Relaxed surfaces of Ba2OsH6 (Fm-3m)

Miller indices refer to the conventional cell with roughly a = 8.4 Å. A slab's termination, or an adsorbate's site, needn't be the most stable one. Unless it was free, the lattice is the bulk crystal's, which may come from another functional.

A (111) slab (6 Ba, 18 H and 3 Os atoms), relaxed in r2SCAN:
27
Lattice="5.6966 0 0 -2.8483 4.9334 0 0 0 27.4281" pbc="T T F"
Ba 2.848 1.644 7.952
H 0 1.414 8.052
H -1.624 4.227 8.052
H 1.624 4.227 8.052
Os 0 0 9.052
H 1.236 0.714 10.047
H 4.46 0.714 10.047
H 2.848 3.506 10.047
Ba 0 3.289 10.228
Ba 0 0 12.547
H -1.225 2.581 12.715
H 1.225 2.581 12.715
H 0 4.704 12.715
Os 0 3.289 13.714
H 0 1.874 14.713
H -1.225 3.996 14.713
H 1.225 3.996 14.713
Ba 2.848 1.644 14.881
Ba 0 3.289 17.2
H 1.612 0.931 17.381
H 4.084 0.931 17.381
H 2.848 3.072 17.381
Os 2.848 1.644 18.376
H 2.848 0.231 19.376
H 1.624 2.351 19.376
H 4.072 2.351 19.376
Ba 0 0 19.476

A (331) slab (12 Ba, 36 H and 6 Os atoms), relaxed in r2SCAN:
54
Lattice="5.6966 0 0 2.8483 12.4155 0 0 0 27.4254" pbc="T T F"
H 4.049 12.39 8.085
H 7.344 12.39 8.085
Ba 2.848 2.091 8.722
H 5.697 1.888 8.903
Os 5.697 0.2 9.295
Ba 5.697 10.766 9.51
H 2.848 10.901 9.57
H 1.622 4.302 9.82
H 4.075 4.302 9.82
H 1.278 0.426 10.469
H 4.418 0.426 10.469
H 2.848 6.273 10.545
Ba 5.697 6.4 10.48
Os 2.848 4.603 10.997
H 2.848 2.919 11.417
H 4.472 8.877 11.384
H 6.921 8.877 11.384
Ba 5.697 2.644 11.556
H 1.614 4.899 12.185
H 4.082 4.899 12.185
H 5.697 10.836 12.259
Ba 2.848 11.142 12.332
Os 5.697 9.137 12.586
H 5.697 7.449 12.982
Ba 2.848 7.211 13.18
H 1.199 1.049 13.62
H 4.498 1.049 13.62
H 4.498 9.406 13.805
H 6.895 9.406 13.805
Ba 2.848 3.244 14.245
H 5.697 3.006 14.443
Os 5.697 1.318 14.839
Ba 5.697 11.729 15.094
H 1.614 5.556 15.24
H 4.082 5.556 15.24
H 2.848 12.034 15.167
Ba 5.697 7.811 15.869
H 1.225 1.579 16.041
H 4.472 1.579 16.041
H 2.848 7.536 16.009
Os 2.848 5.852 16.428
Ba 5.697 4.055 16.946
H 2.848 4.183 16.88
H 4.418 10.029 16.956
H 6.975 10.029 16.956
H 1.622 6.154 17.605
H 4.075 6.154 17.605
H 5.697 11.97 17.855
Ba 2.848 12.104 17.915
Os 5.697 10.255 18.13
H 5.697 8.567 18.522
Ba 2.848 8.364 18.703
H 4.496 10.481 19.34
H 6.897 10.481 19.34

A (551) slab (20 Ba, 60 H and 10 Os atoms), relaxed in r2SCAN:
90
Lattice="5.6966 0 0 2.8483 20.3409 0 0 0 28.3783" pbc="T T F"
H 1.199 0.023 8.151
H 4.498 0.023 8.151
Ba 2.848 2.083 8.948
H 5.697 1.869 9.116
H 4.045 12.31 9.168
H 7.349 12.31 9.168
Os 5.697 0.155 9.376
Ba 5.697 18.644 9.451
H 2.848 18.764 9.516
Ba 5.697 14.313 10.007
H 2.848 14.172 10.12
H 1.624 4.189 10.227
H 4.073 4.189 10.227
Os 2.848 12.46 10.392
Ba 5.697 10.577 10.467
H 2.848 10.731 10.541
H 1.279 0.287 10.563
H 4.418 0.287 10.563
H 2.848 6.092 11.115
Ba 5.697 6.212 11.059
H 4.472 16.633 11.186
H 6.921 16.633 11.186
Os 2.848 4.391 11.426
H 4.122 12.607 11.585
H 7.271 12.607 11.585
H 2.848 2.678 11.705
Ba 5.697 2.397 11.825
H 1.226 8.59 12.171
H 4.47 8.59 12.171
H 5.697 18.501 12.217
Ba 2.848 18.779 12.288
Os 5.697 16.779 12.406
H 1.614 4.585 12.635
H 4.082 4.585 12.635
H 5.697 15.064 12.646
Ba 2.848 14.802 12.813
H 5.697 10.475 13.199
Ba 2.848 10.781 13.31
Os 5.697 8.755 13.387
H 5.697 7.041 13.644
H 4.498 16.93 13.645
H 6.896 16.93 13.645
H 1.198 0.646 13.755
H 4.499 0.646 13.755
Ba 2.848 6.797 13.824
Ba 2.848 2.775 14.554
H 4.499 8.926 14.624
H 6.894 8.926 14.624
H 5.697 2.531 14.734
H 4.047 12.983 14.733
H 7.346 12.983 14.733
Os 5.697 0.817 14.991
Ba 5.697 19.133 15.069
H 2.848 19.438 15.179
Ba 5.697 15.111 15.565
H 1.614 4.987 15.744
H 4.082 4.987 15.744
H 2.848 14.849 15.733
Os 2.848 13.134 15.972
Ba 5.697 11.134 16.091
H 1.226 0.983 16.207
H 4.47 0.983 16.207
H 2.848 11.413 16.161
Ba 5.697 7.175 16.554
H 2.848 6.894 16.674
H 4.423 17.306 16.794
H 6.97 17.306 16.794
Os 2.848 5.182 16.952
H 4.073 13.28 17.192
H 7.32 13.28 17.192
Ba 5.697 3.36 17.319
H 2.848 3.48 17.263
H 4.418 9.285 17.815
H 6.975 9.285 17.815
H 5.697 19.182 17.837
Ba 2.848 19.336 17.911
Os 5.697 17.454 17.986
H 1.624 5.383 18.151
H 4.073 5.383 18.151
H 5.697 15.741 18.258
Ba 2.848 15.6 18.372
H 5.697 11.149 18.863
Ba 2.848 11.269 18.928
Os 5.697 9.418 19.002
H 4.5 17.603 19.21
H 6.893 17.603 19.21
H 5.697 7.703 19.263
Ba 2.848 7.489 19.43
H 4.498 9.549 20.227
H 6.895 9.549 20.227
